Relaxed crystal structures

Li10AuN3 (P-6m2), relaxed in r2SCAN+rVV10:
{"group": "P-6m2", "cell": {"a": 7.286, "c": 3.812}, "sites": [["Li", "1a", 0, 0, 0], ["Li", "3j", 0.1671, 0.8329, 0], ["Li", "3j", 0.5517, 0.4483, 0], ["Li", "3k", 0.8412, 0.1588, 0.5], ["Au", "1d", "1/3", "2/3", 0.5], ["N", "3j", 0.8422, 0.1578, 0]]}

Li8CuN3 (P6/mmm), relaxed in r2SCAN+rVV10:
{"group": "P6/mmm", "cell": {"a": 6.274, "c": 3.735}, "sites": [["N", "1a", 0, 0, 0], ["N", "2c", "1/3", "2/3", 0], ["Cu", "1b", 0, 0, 0.5], ["Li", "2d", "1/3", "2/3", 0.5], ["Li", "6j", 0.336, 0, 0]]}

LiSnN (R-3m), relaxed in r2SCAN+rVV10:
{"group": "R-3m", "cell": {"a": 3.302, "c": 28.459}, "sites": [["Sn", "6c", 0, 0, 0.0959], ["N", "6c", 0, 0, 0.3848], ["Li", "6c", 0, 0, 0.3101]]}

Li10AgN3 (P-6m2), relaxed in r2SCAN+rVV10:
{"group": "P-6m2", "cell": {"a": 7.321, "c": 3.828}, "sites": [["Li", "1a", 0, 0, 0], ["Li", "3j", 0.1652, 0.8348, 0], ["Li", "3j", 0.5515, 0.4485, 0], ["Li", "3k", 0.8409, 0.1591, 0.5], ["Ag", "1d", "1/3", "2/3", 0.5], ["N", "3j", 0.8423, 0.1577, 0]]}

Li7AuN2 (Cmmm), relaxed in r2SCAN+rVV10:
{"group": "Cmmm", "cell": {"a": 6.369, "b": 10.359, "c": 3.825}, "sites": [["Au", "2d", 0, 0, 0.5], ["N", "4i", 0, 0.3116, 0], ["Li", "4j", 0, 0.308, 0.5], ["Li", "2b", 0.5, 0, 0], ["Li", "8p", 0.1907, 0.1547, 0]]}

Li8PtN2 (P6/mmm), relaxed in r2SCAN+rVV10:
{"group": "P6/mmm", "cell": {"a": 6.288, "c": 3.699}, "sites": [["Pt", "1b", 0, 0, 0.5], ["N", "2c", "1/3", "2/3", 0], ["Li", "2d", "1/3", "2/3", 0.5], ["Li", "6j", 0.3396, 0, 0]]}

Li10AuN3 (Pmmm), relaxed in r2SCAN+rVV10:
{"group": "Pmmm", "cell": {"a": 6.256, "b": 7.2, "c": 3.816}, "sites": [["Au", "1c", 0, 0, 0.5], ["N", "1e", 0, 0.5, 0], ["N", "2o", 0.5, 0.2649, 0], ["Li", "1b", 0.5, 0, 0], ["Li", "1g", 0, 0.5, 0.5], ["Li", "2p", 0.5, 0.2547, 0.5], ["Li", "2k", 0.3305, 0.5, 0], ["Li", "4y", 0.1874, 0.2388, 0]]}

Li4AuN (Pmma), relaxed in r2SCAN:
{"group": "Pmma", "cell": {"a": 6.317, "b": 3.816, "c": 6.956}, "sites": [["N", "2e", 0.25, 0, 0.0933], ["Li", "2f", 0.25, 0.5, 0.0919], ["Li", "2e", 0.25, 0, 0.3706], ["Au", "2f", 0.25, 0.5, 0.6337], ["Li", "4i", 0.4402, 0, 0.858]]}

Li7AuN2 (Cmmm), relaxed in r2SCAN:
{"group": "Cmmm", "cell": {"a": 6.384, "b": 10.408, "c": 3.836}, "sites": [["Au", "2d", 0, 0, 0.5], ["N", "4i", 0, 0.3119, 0], ["Li", "4j", 0, 0.3083, 0.5], ["Li", "2b", 0.5, 0, 0], ["Li", "8p", 0.1908, 0.1552, 0]]}

Li4AuN (R-3m), relaxed in r2SCAN+rVV10:
{"group": "R-3m", "cell": {"a": 3.591, "c": 20.967}, "sites": [["N", "3a", 0, 0, 0], ["Au", "3b", 0, 0, 0.5], ["Li", "6c", 0, 0, 0.0905], ["Li", "6c", 0, 0, 0.3448]]}
